Relaxed crystal structures

La24V7BO48 (Pm), relaxed in HSE06:
{"group": "Pm", "cell": {"a": 11.372, "b": 9.385, "c": 11.818, "beta": 89.96}, "sites": [["La", "1a", 0.005, 0, 0.108], ["La", "1a", 0.5021, 0, 0.1134], ["La", "1a", 0.2553, 0, 0.9019], ["La", "1a", 0.7531, 0, 0.9], ["La", "1b", 0.0033, 0.5, 0.6089], ["La", "1b", 0.5064, 0.5, 0.6102], ["La", "1b", 0.2551, 0.5, 0.4027], ["La", "1b", 0.7553, 0.5, 0.4], ["La", "2c", 0.0342, 0.1892, 0.3989], ["La", "2c", 0.5174, 0.1907, 0.3968], ["La", "2c", 0.2729, 0.1955, 0.6141], ["La", "2c", 0.7747, 0.1949, 0.6095], ["La", "2c", 0.0238, 0.3066, 0.8985], ["La", "2c", 0.5226, 0.306, 0.8994], ["La", "2c", 0.2714, 0.297, 0.1217], ["La", "2c", 0.7733, 0.3032, 0.1139], ["B", "1a", 0.3066, 0, 0.3123], ["V", "1a", 0.7957, 0, 0.3134], ["V", "1a", 0.0417, 0, 0.7014], ["V", "1a", 0.5426, 0, 0.6974], ["V", "1b", 0.293, 0.5, 0.8137], ["V", "1b", 0.7922, 0.5, 0.8115], ["V", "1b", 0.0405, 0.5, 0.1991], ["V", "1b", 0.5418, 0.5, 0.197], ["O", "1a", 0.1755, 0, 0.3055], ["O", "1a", 0.6304, 0, 0.2911], ["O", "1a", 0.3762, 0, 0.7151], ["O", "1a", 0.8764, 0, 0.7188], ["O", "1b", 0.1268, 0.5, 0.7927], ["O", "1b", 0.6267, 0.5, 0.7924], ["O", "1b", 0.3756, 0.5, 0.2201], ["O", "1b", 0.8744, 0.5, 0.2168], ["O", "1a", 0.3576, 0, 0.4313], ["O", "1a", 0.8653, 0, 0.4586], ["O", "1a", 0.1137, 0, 0.5572], ["O", "1a", 0.6062, 0, 0.5493], ["O", "1b", 0.368, 0.5, 0.9556], ["O", "1b", 0.865, 0.5, 0.9555], ["O", "1b", 0.1126, 0.5, 0.0559], ["O", "1b", 0.616, 0.5, 0.0536], ["O", "2c", 0.362, 0.1299, 0.2521], ["O", "2c", 0.8843, 0.1491, 0.2446], ["O", "2c", 0.1275, 0.1516, 0.7687], ["O", "2c", 0.6263, 0.1515, 0.7658], ["O", "2c", 0.3765, 0.3477, 0.7444], ["O", "2c", 0.8765, 0.3484, 0.7421], ["O", "2c", 0.1252, 0.3493, 0.2694], ["O", "2c", 0.6226, 0.3457, 0.2647], ["O", "2c", 0.1402, 0.1594, 0.0179], ["O", "2c", 0.6399, 0.1591, 0.0182], ["O", "2c", 0.3902, 0.1591, 0.9974], ["O", "2c", 0.8909, 0.1579, 0.9937], ["O", "2c", 0.1411, 0.3409, 0.5188], ["O", "2c", 0.6411, 0.3402, 0.5158], ["O", "2c", 0.3904, 0.341, 0.4947], ["O", "2c", 0.8935, 0.3385, 0.49]]}

SrLa23V7BO48 (Pm), relaxed in HSE06:
{"group": "Pm", "cell": {"a": 11.386, "b": 9.384, "c": 11.824, "beta": 89.87}, "sites": [["Sr", "1a", 0.0057, 0, 0.1101], ["La", "1a", 0.5031, 0, 0.1145], ["La", "1a", 0.254, 0, 0.9034], ["La", "1a", 0.757, 0, 0.9017], ["La", "1b", 0.0021, 0.5, 0.6061], ["La", "1b", 0.5084, 0.5, 0.6093], ["La", "1b", 0.2551, 0.5, 0.403], ["La", "1b", 0.7549, 0.5, 0.3986], ["La", "2c", 0.0319, 0.1887, 0.3966], ["La", "2c", 0.5187, 0.1907, 0.3977], ["La", "2c", 0.2704, 0.1926, 0.6114], ["La", "2c", 0.7757, 0.1949, 0.6096], ["La", "2c", 0.0235, 0.3045, 0.901], ["La", "2c", 0.5269, 0.3033, 0.9012], ["La", "2c", 0.269, 0.291, 0.1255], ["La", "2c", 0.775, 0.3016, 0.1147], ["B", "1a", 0.307, 0, 0.3165], ["V", "1a", 0.795, 0, 0.3138], ["V", "1a", 0.0415, 0, 0.7022], ["V", "1a", 0.543, 0, 0.6978], ["V", "1b", 0.2959, 0.5, 0.8143], ["V", "1b", 0.7933, 0.5, 0.8112], ["V", "1b", 0.0403, 0.5, 0.1979], ["V", "1b", 0.5399, 0.5, 0.196], ["O", "1a", 0.1771, 0, 0.3107], ["O", "1a", 0.6287, 0, 0.2921], ["O", "1a", 0.3767, 0, 0.7145], ["O", "1a", 0.8762, 0, 0.7188], ["O", "1b", 0.1421, 0.5, 0.7889], ["O", "1b", 0.6268, 0.5, 0.792], ["O", "1b", 0.3735, 0.5, 0.2166], ["O", "1b", 0.8745, 0.5, 0.2162], ["O", "1a", 0.3581, 0, 0.4356], ["O", "1a", 0.867, 0, 0.4596], ["O", "1a", 0.116, 0, 0.5587], ["O", "1a", 0.6082, 0, 0.5505], ["O", "1b", 0.364, 0.5, 0.9465], ["O", "1b", 0.8636, 0.5, 0.9551], ["O", "1b", 0.1103, 0.5, 0.0542], ["O", "1b", 0.6087, 0.5, 0.0501], ["O", "2c", 0.3624, 0.1295, 0.2559], ["O", "2c", 0.8789, 0.1534, 0.2489], ["O", "2c", 0.1273, 0.1521, 0.7676], ["O", "2c", 0.6258, 0.1526, 0.7661], ["O", "2c", 0.3713, 0.3518, 0.7477], ["O", "2c", 0.8785, 0.3499, 0.7403], ["O", "2c", 0.1242, 0.3501, 0.27], ["O", "2c", 0.6209, 0.3468, 0.2651], ["O", "2c", 0.1437, 0.1635, 0.0147], ["O", "2c", 0.6401, 0.1585, 0.0193], ["O", "2c", 0.3922, 0.1603, 0.9989], ["O", "2c", 0.8879, 0.1645, 0.9894], ["O", "2c", 0.1408, 0.3403, 0.5173], ["O", "2c", 0.6413, 0.3408, 0.5163], ["O", "2c", 0.3906, 0.3411, 0.4968], ["O", "2c", 0.8931, 0.3395, 0.4897]]}

NaLa23V7O44(PO4) (P1), relaxed in HSE06:
{"group": "P1", "cell": {"a": 11.425, "b": 9.398, "c": 11.835, "alpha": 90.48, "beta": 89.97, "gamma": 90.11}, "sites": [["La", "1a", 0.001, 0, 0.105], ["La", "1a", 0.5107, 0.0053, 0.1126], ["La", "1a", 0.2549, -0.0027, 0.9018], ["La", "1a", 0.7531, -0.0015, 0.8989], ["La", "1a", 0.0019, 0.4932, 0.6086], ["La", "1a", 0.5047, 0.4953, 0.6078], ["La", "1a", 0.2582, 0.4961, 0.4023], ["La", "1a", 0.7496, 0.4929, 0.4004], ["La", "1a", 0.0234, 0.1936, 0.3991], ["La", "1a", 0.0224, 0.8024, 0.4036], ["Na", "1a", 0.5226, 0.2214, 0.3872], ["La", "1a", 0.5317, 0.8141, 0.4072], ["La", "1a", 0.2783, 0.1946, 0.6086], ["La", "1a", 0.268, 0.7951, 0.618], ["La", "1a", 0.7648, 0.187, 0.6031], ["La", "1a", 0.773, 0.7965, 0.6181], ["La", "1a", 0.0209, 0.2986, 0.8914], ["La", "1a", 0.0201, 0.6897, 0.8981], ["La", "1a", 0.5213, 0.3024, 0.8962], ["La", "1a", 0.5237, 0.6898, 0.9045], ["La", "1a", 0.2678, 0.3098, 0.1096], ["La", "1a", 0.2677, 0.6933, 0.1129], ["La", "1a", 0.775, 0.3106, 0.1102], ["La", "1a", 0.7699, 0.7024, 0.1207], ["P", "1a", 0.3009, 0.0027, 0.3134], ["V", "1a", 0.7917, 0.0066, 0.3107], ["V", "1a", 0.0408, -0.004, 0.6977], ["V", "1a", 0.5412, -0.0124, 0.7014], ["V", "1a", 0.2906, 0.4955, 0.8137], ["V", "1a", 0.7908, 0.4897, 0.8113], ["V", "1a", 0.0411, 0.5022, 0.2011], ["V", "1a", 0.5419, 0.5027, 0.1979], ["O", "1a", 0.1664, -0.002, 0.299], ["O", "1a", 0.6307, 0.9925, 0.2866], ["O", "1a", 0.3754, -0.0067, 0.7126], ["O", "1a", 0.8762, -0.0063, 0.7192], ["O", "1a", 0.1253, 0.4961, 0.7923], ["O", "1a", 0.6257, 0.4942, 0.795], ["O", "1a", 0.3747, 0.5018, 0.2169], ["O", "1a", 0.8768, 0.5058, 0.2167], ["O", "1a", 0.3393, 0.0006, 0.4383], ["O", "1a", 0.8626, 0.0046, 0.4554], ["O", "1a", 0.1074, -0.0136, 0.5518], ["O", "1a", 0.6152, 0.9702, 0.5602], ["O", "1a", 0.3607, 0.4952, 0.9593], ["O", "1a", 0.8664, 0.4887, 0.954], ["O", "1a", 0.1172, 0.5026, 0.0572], ["O", "1a", 0.6142, 0.5131, 0.0525], ["O", "1a", 0.3524, 0.1343, 0.2539], ["O", "1a", 0.3589, 0.8707, 0.2554], ["O", "1a", 0.8816, 0.1534, 0.2402], ["O", "1a", 0.8848, 0.8561, 0.2449], ["O", "1a", 0.1286, 0.146, 0.765], ["O", "1a", 0.124, 0.8453, 0.7699], ["O", "1a", 0.6224, 0.1434, 0.7661], ["O", "1a", 0.6265, 0.8399, 0.7737], ["O", "1a", 0.3749, 0.3425, 0.7468], ["O", "1a", 0.3735, 0.6481, 0.7488], ["O", "1a", 0.8735, 0.3394, 0.7394], ["O", "1a", 0.8764, 0.6421, 0.7454], ["O", "1a", 0.1243, 0.3483, 0.266], ["O", "1a", 0.1256, 0.6553, 0.2675], ["O", "1a", 0.6313, 0.3561, 0.2565], ["O", "1a", 0.6216, 0.6586, 0.269], ["O", "1a", 0.1395, 0.1584, 0.0146], ["O", "1a", 0.1392, 0.8398, 0.0169], ["O", "1a", 0.6401, 0.1614, 0.0162], ["O", "1a", 0.6393, 0.8459, 0.0211], ["O", "1a", 0.3901, 0.1596, 0.9993], ["O", "1a", 0.3907, 0.8403, 1.0018], ["O", "1a", 0.8907, 0.1544, 0.9908], ["O", "1a", 0.8886, 0.8391, 0.9944], ["O", "1a", 0.1383, 0.334, 0.5177], ["O", "1a", 0.1386, 0.6511, 0.5187], ["O", "1a", 0.644, 0.3445, 0.5222], ["O", "1a", 0.6409, 0.6559, 0.5168], ["O", "1a", 0.385, 0.3472, 0.4978], ["O", "1a", 0.3909, 0.6658, 0.4939], ["O", "1a", 0.8909, 0.3354, 0.4882], ["O", "1a", 0.8914, 0.657, 0.4929]]}

CaLa23V7BO48 (Pm), relaxed in HSE06:
{"group": "Pm", "cell": {"a": 11.373, "b": 9.379, "c": 11.818, "beta": 89.41}, "sites": [["Ca", "1a", -0.0031, 0, 0.096], ["La", "1a", 0.5002, 0, 0.1117], ["La", "1a", 0.2492, 0, 0.9062], ["La", "1a", 0.7533, 0, 0.9006], ["La", "1b", 0.004, 0.5, 0.6089], ["La", "1b", 0.5069, 0.5, 0.6109], ["La", "1b", 0.2578, 0.5, 0.4027], ["La", "1b", 0.7577, 0.5, 0.3989], ["La", "2c", 0.0401, 0.1889, 0.397], ["La", "2c", 0.5205, 0.1918, 0.3984], ["La", "2c", 0.2736, 0.1953, 0.616], ["La", "2c", 0.7743, 0.1988, 0.6123], ["La", "2c", 0.0233, 0.3055, 0.9014], ["La", "2c", 0.5201, 0.3059, 0.8994], ["La", "2c", 0.2684, 0.2937, 0.1227], ["La", "2c", 0.7714, 0.3039, 0.11], ["B", "1a", 0.3123, 0, 0.3169], ["V", "1a", 0.8042, 0, 0.3098], ["V", "1a", 0.0411, 0, 0.7021], ["V", "1a", 0.5432, 0, 0.6965], ["V", "1b", 0.2916, 0.5, 0.8139], ["V", "1b", 0.7917, 0.5, 0.8132], ["V", "1b", 0.0398, 0.5, 0.1998], ["V", "1b", 0.5407, 0.5, 0.198], ["O", "1a", 0.183, 0, 0.3163], ["O", "1a", 0.6491, 0, 0.2861], ["O", "1a", 0.3771, 0, 0.7143], ["O", "1a", 0.8749, 0, 0.7128], ["O", "1b", 0.1265, 0.5, 0.792], ["O", "1b", 0.6264, 0.5, 0.7923], ["O", "1b", 0.375, 0.5, 0.2198], ["O", "1b", 0.8742, 0.5, 0.2159], ["O", "1a", 0.3658, 0, 0.4347], ["O", "1a", 0.8699, 0, 0.445], ["O", "1a", 0.1129, 0, 0.5581], ["O", "1a", 0.6118, 0, 0.5485], ["O", "1b", 0.3667, 0.5, 0.9549], ["O", "1b", 0.8616, 0.5, 0.9578], ["O", "1b", 0.1106, 0.5, 0.0565], ["O", "1b", 0.6146, 0.5, 0.0535], ["O", "2c", 0.3668, 0.13, 0.255], ["O", "2c", 0.8812, 0.1465, 0.2444], ["O", "2c", 0.1266, 0.1512, 0.7699], ["O", "2c", 0.6249, 0.1525, 0.7647], ["O", "2c", 0.3761, 0.3479, 0.7443], ["O", "2c", 0.8759, 0.3494, 0.742], ["O", "2c", 0.1261, 0.3514, 0.2715], ["O", "2c", 0.623, 0.3462, 0.2654], ["O", "2c", 0.137, 0.1603, 0.0206], ["O", "2c", 0.6367, 0.1598, 0.0177], ["O", "2c", 0.3881, 0.1579, 0.9983], ["O", "2c", 0.8855, 0.1605, 0.9895], ["O", "2c", 0.1432, 0.3398, 0.5186], ["O", "2c", 0.6424, 0.341, 0.516], ["O", "2c", 0.3929, 0.3402, 0.4947], ["O", "2c", 0.8955, 0.3371, 0.4893]]}

BaLa23V7BO48 (Pm), relaxed in HSE06:
{"group": "Pm", "cell": {"a": 11.403, "b": 9.388, "c": 11.853, "beta": 89.97}, "sites": [["Ba", "1a", 0.0145, 0, 0.1187], ["La", "1a", 0.5018, 0, 0.1123], ["La", "1a", 0.2557, 0, 0.9003], ["La", "1a", 0.7566, 0, 0.9036], ["La", "1b", 0.0033, 0.5, 0.61], ["La", "1b", 0.5065, 0.5, 0.6108], ["La", "1b", 0.2558, 0.5, 0.4016], ["La", "1b", 0.7562, 0.5, 0.3997], ["La", "2c", 0.0362, 0.1913, 0.4012], ["La", "2c", 0.5173, 0.1926, 0.3979], ["La", "2c", 0.2735, 0.196, 0.6152], ["La", "2c", 0.7731, 0.198, 0.6133], ["La", "2c", 0.0239, 0.306, 0.8984], ["La", "2c", 0.5227, 0.3052, 0.8993], ["La", "2c", 0.2727, 0.2976, 0.1195], ["La", "2c", 0.771, 0.3059, 0.1111], ["B", "1a", 0.3096, 0, 0.3146], ["V", "1a", 0.7949, 0, 0.3192], ["V", "1a", 0.041, 0, 0.6995], ["V", "1a", 0.544, 0, 0.6978], ["V", "1b", 0.2929, 0.5, 0.8143], ["V", "1b", 0.7918, 0.5, 0.813], ["V", "1b", 0.0406, 0.5, 0.1984], ["V", "1b", 0.5403, 0.5, 0.1979], ["O", "1a", 0.1801, 0, 0.3123], ["O", "1a", 0.6395, 0, 0.2932], ["O", "1a", 0.3774, 0, 0.7134], ["O", "1a", 0.8755, 0, 0.7162], ["O", "1b", 0.1281, 0.5, 0.7913], ["O", "1b", 0.6265, 0.5, 0.7925], ["O", "1b", 0.3745, 0.5, 0.2209], ["O", "1b", 0.8748, 0.5, 0.2173], ["O", "1a", 0.3634, 0, 0.4325], ["O", "1a", 0.8653, 0, 0.4538], ["O", "1a", 0.1114, 0, 0.5546], ["O", "1a", 0.6097, 0, 0.5509], ["O", "1b", 0.3679, 0.5, 0.9561], ["O", "1b", 0.8617, 0.5, 0.9569], ["O", "1b", 0.1124, 0.5, 0.0562], ["O", "1b", 0.6156, 0.5, 0.0544], ["O", "2c", 0.3642, 0.1299, 0.2533], ["O", "2c", 0.8643, 0.1527, 0.2594], ["O", "2c", 0.1268, 0.1517, 0.7646], ["O", "2c", 0.6264, 0.152, 0.7665], ["O", "2c", 0.3766, 0.3479, 0.7445], ["O", "2c", 0.8758, 0.3502, 0.7413], ["O", "2c", 0.1235, 0.3472, 0.2684], ["O", "2c", 0.6201, 0.3464, 0.2656], ["O", "2c", 0.1487, 0.1681, 0.0086], ["O", "2c", 0.6391, 0.1587, 0.0187], ["O", "2c", 0.3929, 0.158, 0.9978], ["O", "2c", 0.8867, 0.1674, 0.9916], ["O", "2c", 0.1421, 0.3408, 0.5176], ["O", "2c", 0.6412, 0.3411, 0.5162], ["O", "2c", 0.3906, 0.3414, 0.4948], ["O", "2c", 0.8945, 0.338, 0.4919]]}

SrLa23V7O44(CO4) (Pm), relaxed in HSE06:
{"group": "Pm", "cell": {"a": 11.397, "b": 9.379, "c": 11.832, "beta": 89.94}, "sites": [["La", "1a", 0.003, 0, 0.106], ["Sr", "1a", 0.5061, 0, 0.1132], ["La", "1a", 0.2583, 0, 0.9048], ["La", "1a", 0.7513, 0, 0.9002], ["La", "1b", 0.0038, 0.5, 0.6101], ["La", "1b", 0.5066, 0.5, 0.6105], ["La", "1b", 0.2562, 0.5, 0.4024], ["La", "1b", 0.7562, 0.5, 0.3996], ["La", "2c", 0.0326, 0.1918, 0.4007], ["La", "2c", 0.5217, 0.1919, 0.3966], ["La", "2c", 0.2723, 0.1982, 0.6167], ["La", "2c", 0.775, 0.1951, 0.6111], ["La", "2c", 0.0239, 0.306, 0.8985], ["La", "2c", 0.5231, 0.305, 0.9002], ["La", "2c", 0.2715, 0.2991, 0.1179], ["La", "2c", 0.7736, 0.3027, 0.113], ["C", "1a", 0.3081, 0, 0.313], ["V", "1a", 0.7974, 0, 0.3145], ["V", "1a", 0.0424, 0, 0.7017], ["V", "1a", 0.5417, 0, 0.6961], ["V", "1b", 0.2932, 0.5, 0.8153], ["V", "1b", 0.7923, 0.5, 0.8122], ["V", "1b", 0.0415, 0.5, 0.2003], ["V", "1b", 0.5426, 0.5, 0.1969], ["O", "1a", 0.1865, 0, 0.3112], ["O", "1a", 0.6338, 0, 0.2973], ["O", "1a", 0.3753, 0, 0.7119], ["O", "1a", 0.877, 0, 0.7182], ["O", "1b", 0.1271, 0.5, 0.793], ["O", "1b", 0.628, 0.5, 0.7914], ["O", "1b", 0.3768, 0.5, 0.2206], ["O", "1b", 0.876, 0.5, 0.218], ["O", "1a", 0.3556, 0, 0.4248], ["O", "1a", 0.8671, 0, 0.4598], ["O", "1a", 0.1143, 0, 0.5575], ["O", "1a", 0.6027, 0, 0.5475], ["O", "1b", 0.3652, 0.5, 0.9579], ["O", "1b", 0.8657, 0.5, 0.9559], ["O", "1b", 0.1154, 0.5, 0.0572], ["O", "1b", 0.6158, 0.5, 0.054], ["O", "2c", 0.3546, 0.1225, 0.258], ["O", "2c", 0.8865, 0.1492, 0.2451], ["O", "2c", 0.1273, 0.1521, 0.7691], ["O", "2c", 0.6259, 0.1513, 0.7636], ["O", "2c", 0.3765, 0.3494, 0.7438], ["O", "2c", 0.8768, 0.3485, 0.7422], ["O", "2c", 0.1259, 0.3488, 0.2701], ["O", "2c", 0.6235, 0.3461, 0.2656], ["O", "2c", 0.1397, 0.1596, 0.019], ["O", "2c", 0.6445, 0.1645, 0.0138], ["O", "2c", 0.387, 0.1652, 0.9945], ["O", "2c", 0.8921, 0.1574, 0.9933], ["O", "2c", 0.1412, 0.3418, 0.5192], ["O", "2c", 0.6423, 0.3398, 0.5152], ["O", "2c", 0.3914, 0.3398, 0.4946], ["O", "2c", 0.8943, 0.3385, 0.4906]]}

La24V7BO48 (Pm), relaxed in r2SCAN+U:
{"group": "Pm", "cell": {"a": 11.407, "b": 9.399, "c": 11.83, "beta": 90.02}, "sites": [["La", "1a", 0.005, 0, 0.108], ["La", "1a", 0.5006, 0, 0.1121], ["La", "1a", 0.254, 0, 0.8995], ["La", "1a", 0.7521, 0, 0.8982], ["La", "1b", 0.0014, 0.5, 0.6078], ["La", "1b", 0.5045, 0.5, 0.6089], ["La", "1b", 0.253, 0.5, 0.4004], ["La", "1b", 0.7533, 0.5, 0.3978], ["La", "2c", 0.0315, 0.1889, 0.3973], ["La", "2c", 0.5147, 0.1906, 0.3949], ["La", "2c", 0.2708, 0.1947, 0.6116], ["La", "2c", 0.7722, 0.1944, 0.6076], ["La", "2c", 0.0218, 0.3067, 0.897], ["La", "2c", 0.5208, 0.3063, 0.8979], ["La", "2c", 0.2699, 0.2979, 0.1193], ["La", "2c", 0.7716, 0.3034, 0.112], ["B", "1a", 0.3028, 0, 0.3107], ["V", "1a", 0.7929, 0, 0.3121], ["V", "1a", 0.0392, 0, 0.6994], ["V", "1a", 0.5402, 0, 0.6957], ["V", "1b", 0.2904, 0.5, 0.8126], ["V", "1b", 0.7898, 0.5, 0.8103], ["V", "1b", 0.0381, 0.5, 0.1969], ["V", "1b", 0.5394, 0.5, 0.1948], ["O", "1a", 0.172, 0, 0.3018], ["O", "1a", 0.6274, 0, 0.2888], ["O", "1a", 0.3736, 0, 0.7145], ["O", "1a", 0.8737, 0, 0.7182], ["O", "1b", 0.1241, 0.5, 0.7899], ["O", "1b", 0.6242, 0.5, 0.7897], ["O", "1b", 0.3732, 0.5, 0.2198], ["O", "1b", 0.8718, 0.5, 0.2162], ["O", "1a", 0.3519, 0, 0.4307], ["O", "1a", 0.8616, 0, 0.4583], ["O", "1a", 0.1103, 0, 0.5542], ["O", "1a", 0.6026, 0, 0.5466], ["O", "1b", 0.3639, 0.5, 0.956], ["O", "1b", 0.8615, 0.5, 0.9556], ["O", "1b", 0.1095, 0.5, 0.0527], ["O", "1b", 0.6127, 0.5, 0.0503], ["O", "2c", 0.3588, 0.13, 0.251], ["O", "2c", 0.8817, 0.1497, 0.2437], ["O", "2c", 0.1251, 0.1522, 0.7662], ["O", "2c", 0.624, 0.1521, 0.7637], ["O", "2c", 0.3739, 0.3472, 0.7434], ["O", "2c", 0.8739, 0.3477, 0.7412], ["O", "2c", 0.1227, 0.3487, 0.2669], ["O", "2c", 0.62, 0.345, 0.2623], ["O", "2c", 0.1388, 0.1592, 0.016], ["O", "2c", 0.6383, 0.1589, 0.0164], ["O", "2c", 0.3886, 0.1591, 0.9956], ["O", "2c", 0.8897, 0.1576, 0.9928], ["O", "2c", 0.1388, 0.341, 0.5171], ["O", "2c", 0.6387, 0.3401, 0.5137], ["O", "2c", 0.3881, 0.3411, 0.493], ["O", "2c", 0.8912, 0.3385, 0.4883]]}

La24V7BO48 (P1), relaxed in HSE06:
{"group": "P1", "cell": {"a": 11.406, "b": 9.402, "c": 11.832, "alpha": 90.17, "beta": 90.04, "gamma": 89.67}, "sites": [["La", "1a", 0.003, 0, 0.107], ["La", "1a", 0.5005, 0.0073, 0.112], ["La", "1a", 0.2529, -0.0034, 0.9013], ["La", "1a", 0.7514, -0.003, 0.9008], ["La", "1a", 0.0028, 0.4954, 0.6109], ["La", "1a", 0.5043, 0.4964, 0.6097], ["La", "1a", 0.2543, 0.4979, 0.4014], ["La", "1a", 0.755, 0.4972, 0.401], ["La", "1a", 0.0308, 0.19, 0.3987], ["La", "1a", 0.0249, 0.8041, 0.4025], ["La", "1a", 0.5183, 0.1976, 0.3863], ["La", "1a", 0.5219, 0.8066, 0.4006], ["La", "1a", 0.2719, 0.192, 0.6127], ["La", "1a", 0.2691, 0.7982, 0.6171], ["La", "1a", 0.7726, 0.1906, 0.6088], ["La", "1a", 0.771, 0.7998, 0.6152], ["La", "1a", 0.0231, 0.3021, 0.8981], ["La", "1a", 0.0216, 0.69, 0.9006], ["La", "1a", 0.5225, 0.3017, 0.8954], ["La", "1a", 0.5217, 0.6913, 0.9032], ["La", "1a", 0.2798, 0.3057, 0.112], ["La", "1a", 0.2666, 0.7015, 0.1207], ["La", "1a", 0.7735, 0.3065, 0.112], ["La", "1a", 0.7712, 0.6981, 0.1172], ["B", "1a", 0.2865, 0.9566, 0.3336], ["V", "1a", 0.7941, 0.0019, 0.3131], ["V", "1a", 0.0392, -0.0033, 0.7011], ["V", "1a", 0.5401, -0.0057, 0.6974], ["V", "1a", 0.2916, 0.4956, 0.8139], ["V", "1a", 0.7908, 0.4947, 0.8126], ["V", "1a", 0.0417, 0.4976, 0.1993], ["V", "1a", 0.5417, 0.5, 0.1994], ["O", "1a", 0.1688, 0.9848, 0.312], ["O", "1a", 0.6292, -0.0018, 0.292], ["O", "1a", 0.3739, -0.005, 0.7117], ["O", "1a", 0.8739, -0.0046, 0.7189], ["O", "1a", 0.1259, 0.4956, 0.7931], ["O", "1a", 0.6256, 0.497, 0.7925], ["O", "1a", 0.377, 0.5162, 0.2211], ["O", "1a", 0.8765, 0.5005, 0.2177], ["O", "1a", 0.3439, 0.9944, 0.4339], ["O", "1a", 0.8628, 0.001, 0.4582], ["O", "1a", 0.1095, -0.0039, 0.5573], ["O", "1a", 0.6045, -0.0134, 0.5508], ["O", "1a", 0.3649, 0.491, 0.957], ["O", "1a", 0.8631, 0.4927, 0.9567], ["O", "1a", 0.1116, 0.5095, 0.0551], ["O", "1a", 0.6142, 0.5022, 0.0554], ["O", "1a", 0.4109, 0.1897, 0.2232], ["O", "1a", 0.3535, 0.8739, 0.2579], ["O", "1a", 0.8831, 0.1495, 0.2439], ["O", "1a", 0.8825, 0.8512, 0.2456], ["O", "1a", 0.1259, 0.148, 0.7678], ["O", "1a", 0.1234, 0.8439, 0.7688], ["O", "1a", 0.625, 0.1464, 0.7637], ["O", "1a", 0.6238, 0.8444, 0.7692], ["O", "1a", 0.3753, 0.3458, 0.7414], ["O", "1a", 0.3743, 0.6484, 0.7472], ["O", "1a", 0.8749, 0.3436, 0.7418], ["O", "1a", 0.8746, 0.6463, 0.7453], ["O", "1a", 0.1279, 0.346, 0.2667], ["O", "1a", 0.1237, 0.6489, 0.2717], ["O", "1a", 0.6348, 0.3555, 0.2686], ["O", "1a", 0.6227, 0.6555, 0.2673], ["O", "1a", 0.1403, 0.1586, 0.0189], ["O", "1a", 0.1371, 0.8413, 0.0172], ["O", "1a", 0.6398, 0.1599, 0.0171], ["O", "1a", 0.6394, 0.8399, 0.0185], ["O", "1a", 0.3887, 0.1539, 0.9838], ["O", "1a", 0.3877, 0.8371, 1.0006], ["O", "1a", 0.8904, 0.1554, 0.9927], ["O", "1a", 0.8891, 0.84, 0.9953], ["O", "1a", 0.1398, 0.3375, 0.5179], ["O", "1a", 0.1389, 0.654, 0.5199], ["O", "1a", 0.6406, 0.3383, 0.516], ["O", "1a", 0.6392, 0.6565, 0.5174], ["O", "1a", 0.3887, 0.3377, 0.4931], ["O", "1a", 0.3894, 0.6589, 0.4947], ["O", "1a", 0.8932, 0.3349, 0.4909], ["O", "1a", 0.8911, 0.6584, 0.4949]]}

NaLa23V7O44(PO4) (Pm), relaxed in HSE06:
{"group": "Pm", "cell": {"a": 11.453, "b": 9.395, "c": 11.831, "beta": 89.82}, "sites": [["La", "1a", 0.001, 0, 0.105], ["Na", "1a", 0.5091, 0, 0.0943], ["La", "1a", 0.2589, 0, 0.9051], ["La", "1a", 0.7476, 0, 0.9025], ["La", "1b", 0.0041, 0.5, 0.6111], ["La", "1b", 0.5041, 0.5, 0.6095], ["La", "1b", 0.2556, 0.5, 0.3995], ["La", "1b", 0.7567, 0.5, 0.3995], ["La", "2c", 0.0253, 0.1965, 0.4008], ["La", "2c", 0.5296, 0.1959, 0.3953], ["La", "2c", 0.2708, 0.1997, 0.6166], ["La", "2c", 0.7736, 0.195, 0.6145], ["La", "2c", 0.0214, 0.3047, 0.8975], ["La", "2c", 0.523, 0.3032, 0.9], ["La", "2c", 0.2709, 0.3066, 0.1071], ["La", "2c", 0.7718, 0.3023, 0.112], ["P", "1a", 0.3023, 0, 0.3104], ["V", "1a", 0.7963, 0, 0.3144], ["V", "1a", 0.0417, 0, 0.6992], ["V", "1a", 0.5396, 0, 0.6955], ["V", "1b", 0.2915, 0.5, 0.8137], ["V", "1b", 0.7905, 0.5, 0.8126], ["V", "1b", 0.0412, 0.5, 0.1997], ["V", "1b", 0.5423, 0.5, 0.1973], ["O", "1a", 0.1676, 0, 0.3028], ["O", "1a", 0.6341, 0, 0.3042], ["O", "1a", 0.3738, 0, 0.7092], ["O", "1a", 0.8764, 0, 0.7172], ["O", "1b", 0.1263, 0.5, 0.7919], ["O", "1b", 0.6273, 0.5, 0.7897], ["O", "1b", 0.3777, 0.5, 0.2187], ["O", "1b", 0.877, 0.5, 0.2194], ["O", "1a", 0.3484, 0, 0.4344], ["O", "1a", 0.8669, 0, 0.4592], ["O", "1a", 0.1132, 0, 0.5543], ["O", "1a", 0.6034, 0, 0.5484], ["O", "1b", 0.3583, 0.5, 0.9592], ["O", "1b", 0.863, 0.5, 0.9563], ["O", "1b", 0.1139, 0.5, 0.0546], ["O", "1b", 0.6122, 0.5, 0.054], ["O", "2c", 0.3538, 0.1344, 0.2542], ["O", "2c", 0.884, 0.1499, 0.2448], ["O", "2c", 0.1249, 0.1526, 0.7668], ["O", "2c", 0.6242, 0.1508, 0.763], ["O", "2c", 0.3752, 0.3512, 0.7414], ["O", "2c", 0.8757, 0.349, 0.7428], ["O", "2c", 0.1256, 0.3486, 0.2683], ["O", "2c", 0.6265, 0.3494, 0.268], ["O", "2c", 0.1376, 0.1596, 0.0183], ["O", "2c", 0.6454, 0.1684, 0.0111], ["O", "2c", 0.3825, 0.1696, 0.988], ["O", "2c", 0.8911, 0.1572, 0.9929], ["O", "2c", 0.1401, 0.3424, 0.5178], ["O", "2c", 0.6421, 0.3393, 0.5152], ["O", "2c", 0.3916, 0.3379, 0.4915], ["O", "2c", 0.8926, 0.3396, 0.4928]]}
